Relaxed surfaces of Hg2SiTe4 (I-4)

Miller indices refer to the conventional cell with roughly a = 6.2 Å, c = 12.3 Å. A slab's termination, or an adsorbate's site, needn't be the most stable one. Unless it was free, the lattice is the bulk crystal's, which may come from another functional.

A (001) slab (12 Hg, 6 Si and 24 Te atoms), relaxed in r2SCAN+rVV10 with the first 24 atoms held:
42
Lattice="6.0919 0 0 0 12.1837 0 0 0 32.3939" pbc="T T F"
Te 4.515 1.177 11.743
Te 1.577 4.914 11.743
Te 4.515 7.269 11.743
Te 1.577 11.006 11.743
Hg 0 3.046 13.175
Hg 0 9.138 13.175
Te 1.868 1.469 14.607
Te 4.223 4.622 14.607
Te 1.868 7.561 14.607
Te 4.223 10.714 14.607
Hg 0 0 16.197
Si 3.046 3.046 16.197
Hg 0 6.092 16.197
Si 3.046 9.138 16.197
Te 4.622 1.868 17.787
Te 1.469 4.223 17.787
Te 4.622 7.96 17.787
Te 1.469 10.315 17.787
Hg 3.046 0 19.219
Hg 3.046 6.092 19.219
Te 1.177 1.577 20.651
Te 4.914 4.515 20.651
Te 1.177 7.668 20.651
Te 4.914 10.607 20.651
Hg 3.046 -0.001 8.348
Te 4.853 4.658 8.457
Te 1.239 7.527 8.458
Te 1.041 1.747 8.592
Te 5.05 10.436 8.592
Si 0 6.092 10.08
Si 0 0 10.164
Hg 3.229 3.253 10.188
Hg 2.865 8.932 10.187
Hg 3.045 9.14 22.153
Si 6.034 0.09 22.258
Hg 3.044 3.048 22.35
Si 0.057 6.003 22.258
Te 4.381 7.112 23.837
Te 1.707 11.164 23.838
Te 4.625 1.279 23.894
Te 1.463 4.814 23.895
Hg 6.09 9.137 24.101

A (100) slab (8 Hg, 4 Si and 16 Te atoms), relaxed in r2SCAN+rVV10:
28
Lattice="6.0919 0 0 0 12.0893 0 0 0 27.1348" pbc="T T F"
Te 1.574 7.188 6.82
Te 4.572 10.796 7.428
Hg 5.881 8.467 8.353
Hg 2.763 6.679 9.154
Si 3.525 11.693 9.388
Te 4.64 1.67 10.16
Te 1.661 10.497 10.343
Te 1.174 4.545 10.465
Te 4.651 7.789 10.857
Hg 3.054 3.1 12.032
Hg 0.15 0.034 12.093
Si 6.08 6.065 12.063
Te 1.563 7.709 13.204
Te 4.249 10.584 13.459
Te 4.889 4.539 13.676
Te 1.483 1.665 13.931
Hg 2.896 6.078 15.042
Si 3.058 0.02 15.072
Hg 6.084 9.145 15.103
Te 4.486 1.744 16.278
Te 1.872 10.59 16.67
Te 1.385 4.452 16.792
Te 4.497 7.715 16.975
Si 5.613 5.648 17.747
Hg 0.283 0.634 17.981
Hg 3.257 2.423 18.782
Te 4.566 4.751 19.707
Te 1.472 1.143 20.315

A (001) slab (12 Hg, 6 Si and 24 Te atoms), relaxed in r2SCAN+rVV10 with the first 20 atoms held:
42
Lattice="6.0919 0 0 0 12.1837 0 0 0 30.9618" pbc="T T F"
Te 4.515 1.177 11.743
Te 1.577 4.914 11.743
Te 4.515 7.269 11.743
Te 1.577 11.006 11.743
Hg 0 3.046 13.175
Hg 0 9.138 13.175
Te 1.868 1.469 14.607
Te 4.223 4.622 14.607
Te 1.868 7.561 14.607
Te 4.223 10.714 14.607
Hg 0 0 16.197
Si 3.046 3.046 16.197
Hg 0 6.092 16.197
Si 3.046 9.138 16.197
Te 4.622 1.868 17.787
Te 1.469 4.223 17.787
Te 4.622 7.96 17.787
Te 1.469 10.315 17.787
Hg 3.046 0 19.219
Hg 3.046 6.092 19.219
Hg 4.158 7.807 6.517
Hg 3.047 12.161 8.329
Te 4.85 4.643 8.458
Te 1.257 7.501 8.461
Te 1.056 1.738 8.585
Te 5.067 10.434 8.573
Si 6.083 6.083 10.087
Si 6.091 0.002 10.164
Hg 3.208 3.237 10.181
Hg 2.877 8.938 10.177
Te 4.988 4.446 20.526
Te 1.104 7.738 20.522
Te 1.212 1.494 20.786
Te 4.885 10.692 20.783
Si 0.002 6.093 22.08
Hg 3.315 2.698 22.168
Hg 2.785 9.481 22.162
Si 0.004 12.182 22.505
Te 1.965 5.186 23.607
Te 4.132 7.004 23.607
Te 4.902 1.52 24.065
Te 1.194 10.653 24.06

A (101) slab (6 Hg, 3 Si and 12 Te atoms), relaxed in r2SCAN+rVV10 with the first 9 atoms held:
21
Lattice="6.0919 0 0 -3.0459 6.7687 0 0 0 29.984" pbc="T T F"
Hg 3.046 4.027 11.974
Te 1.177 1.946 12.57
Hg 0 6.726 13.334
Te -1.577 4.607 14.358
Si 0 2.657 14.694
Te 4.914 0.527 15.386
Te 1.577 3.547 16.461
Hg 3.046 1.286 17.414
Te -1.868 5.973 18.01
Te 1.307 4.948 7.242
Hg 2.616 2.877 8.471
Te 1.344 0.459 8.763
Si -0.032 5.465 9.257
Te -1.147 3.284 9.999
Te 1.57 6.298 11.085
Hg -0.076 3.82 18.657
Te 4.393 1.837 19.868
Si 3.008 6.691 20.107
Te 1.924 4.459 20.809
Hg -0.043 5.97 21.787
Te 0.966 0.817 22.25

A (112) slab (8 Hg, 4 Si and 16 Te atoms), relaxed in r2SCAN+rVV10 with the first 10 atoms held:
28
Lattice="7.4225 0 0 0 8.6152 0 0 0 28.4454" pbc="T T F"
Si 4.923 0 11.791
Hg 4.923 4.308 11.791
Hg 1.211 6.461 11.791
Te 1.291 2.36 14.146
Te 5.087 8.333 14.299
Te 4.848 4.59 14.636
Te 0.964 6.255 14.606
Hg 2.423 0 15.299
Hg 6.134 2.154 15.299
Si 2.423 4.308 15.299
Te 6.223 6.138 7.117
Te 6.485 2.268 7.169
Te 2.437 4.744 7.415
Si 0.135 4.338 8.254
Hg 4.077 2.845 8.471
Hg 6.861 8.35 8.517
Te 3.809 6.685 10.577
Te 0.162 4.06 10.777
Te 3.46 1.941 11.059
Te 7.36 0.315 11.184
Te 6.208 6.78 17.568
Te 2.573 4.075 17.836
Te 2.207 0.436 18.142
Te 5.807 1.894 18.162
Hg 7.177 4.264 18.155
Hg 3.48 6.669 18.18
Si 7.287 8.566 19.099
Te 7.324 8.329 21.419
